Relaxed structures from a DFT study of a free-standing (0001) film of 2 cation layers cut from wurtzite (P63mc) ZnO; bare, faces named by its polarization as cut

They can include metastable forms, forms that only their symmetry keeps from distorting, and reference structures, such as a clean host or a free molecule. Many lattices were held, and may come from another functional. Learned potentials proposed many of the starting structures, and made any amorphous part.

A film (2 O and 2 Zn atoms), relaxed in r2SCAN+rVV10:
4
Lattice="3.2307 0 0 1.6153 2.7978 0 0 0 16.4" pbc="T T F"
Zn 1.612 0.936 7.042
O 3.228 1.869 6.976
O 1.612 0.936 9.424
Zn 3.228 1.868 9.36
